Relaxed crystal structures

Sr2Bi2Ti2OF2 (I4/mmm), relaxed in r2SCAN:
{"group": "I4/mmm", "cell": {"a": 4.135, "c": 21.482}, "sites": [["Sr", "4e", 0, 0, 0.1856], ["Bi", "4e", 0, 0, 0.4022], ["Ti", "4c", 0, 0.5, 0], ["O", "2a", 0, 0, 0], ["F", "4d", 0, 0.5, 0.25]]}

TiF3 (Pm-3m), relaxed in r2SCAN:
{"group": "Pm-3m", "cell": {"a": 3.911}, "sites": [["Ti", "1a", 0, 0, 0], ["F", "3d", 0.5, 0, 0]]}

TiOF (Pmn21), relaxed in r2SCAN:
{"group": "Pmn2_1", "cell": {"a": 3.184, "b": 4.619, "c": 4.722}, "sites": [["Ti", "2a", 0, 0.7906, 0], ["O", "2a", 0, 0.06, 0.2955], ["F", "2a", 0, 0.4485, 0.6994]]}

Ti2OF5 (I4/mmm), relaxed in r2SCAN:
{"group": "I4/mmm", "cell": {"a": 5.506, "c": 7.592}, "sites": [["Ti", "4e", 0, 0, 0.236], ["O", "2a", 0, 0, 0], ["F", "2b", 0, 0, 0.5], ["F", "8f", 0.25, 0.25, 0.25]]}

SrTi2O2F4 (I4/mmm), relaxed in r2SCAN:
{"group": "I4/mmm", "cell": {"a": 4.08, "c": 13.537}, "sites": [["Sr", "2a", 0, 0, 0], ["Ti", "4d", 0, 0.5, 0.25], ["O", "4e", 0, 0, 0.2468], ["F", "8g", 0, 0.5, 0.1046]]}

SrTi2OF5 (I4mm), relaxed in r2SCAN:
{"group": "I4mm", "cell": {"a": 4.19, "c": 13.561}, "sites": [["Sr", "2a", 0, 0, 0], ["Ti", "4b", 0, 0.5, 0.2525], ["F", "2a", 0, 0, 0.2487], ["O", "2a", 0, 0, 0.7565], ["F", "4b", 0, 0.5, 0.1058], ["F", "4b", 0, 0.5, 0.8999]]}

Ti2OF4 (Immm), relaxed in r2SCAN:
{"group": "Immm", "cell": {"a": 2.988, "b": 14.16, "c": 3.908}, "sites": [["Ti", "4g", 0, 0.0952, 0], ["O", "2b", 0.5, 0, 0], ["F", "4h", 0.5, 0.1879, 0], ["F", "4h", 0, 0.0993, 0.5]]}

Ti3O2F5 (Immm), relaxed in r2SCAN:
{"group": "Immm", "cell": {"a": 2.92, "b": 20.046, "c": 3.922}, "sites": [["Ti", "2a", 0, 0, 0], ["Ti", "4g", 0, 0.1392, 0], ["O", "4h", 0.5, 0.0711, 0], ["F", "4h", 0.5, 0.2059, 0], ["F", "2c", 0, 0, 0.5], ["F", "4h", 0, 0.1421, 0.5]]}
